Relaxed point defects in SrMg2Ag (Cmcm)

Each is one defect in a periodic cell, named by the atoms that it adds and removes. Nearby atoms may have rearranged, and its site needn't be the most stable one. Unless it was free, the lattice is the bulk crystal's, which may come from another functional.

One Sr vacancy (Ag12Mg24Sr11), relaxed in r2SCAN:
47
Lattice="0 -11.2722 0 6.7783 -5.6361 8.5029 -13.5567 22.5445 0" pbc="T T T"
Mg 0 -7.583 0.537
Mg -2.236 -1.745 0.507
Mg -4.517 3.83 0.499
Mg -6.778 9.447 0.512
Mg -11.321 9.528 0.507
Mg -9.039 15.102 0.499
Sr -2.218 -5.02 2.126
Ag 0 -2.517 2.126
Sr -4.558 0.616 2.126
Ag -6.778 3.068 2.126
Ag -2.289 3.067 2.126
Sr -6.778 6.263 2.126
Ag -9.07 8.706 2.126
Ag -4.487 8.706 2.126
Sr -8.999 11.888 2.126
Ag -11.268 14.34 2.126
Sr -11.339 17.524 2.126
Mg 0 -7.583 3.714
Mg -2.236 -1.745 3.744
Mg 2.236 -1.745 3.744
Mg -6.778 9.447 3.74
Mg -4.517 3.83 3.752
Mg -9.039 15.102 3.752
Mg 2.256 -9.503 4.725
Mg -2.256 1.769 4.725
Mg -9.055 7.445 4.74
Mg -4.502 7.445 4.74
Mg 0 -3.78 4.757
Mg -6.778 13.089 4.752
Sr -6.778 5.039 6.344
Sr 4.533 -11.893 6.4
Ag 4.524 -8.68 6.386
Sr 2.245 -6.257 6.354
Ag -2.254 -3.044 6.368
Ag 2.254 -3.044 6.368
Sr 0 -0.597 6.41
Ag -4.524 2.593 6.386
Ag 0 2.573 6.396
Sr -2.245 5.015 6.354
Ag -6.778 8.209 6.358
Sr -4.533 10.651 6.4
Mg 2.276 -9.463 8.014
Mg 4.522 -3.867 8.029
Mg 0 -3.819 8.003
Mg -2.276 1.809 8.014
Mg -4.522 7.405 8.029
Mg -6.778 13.128 7.998
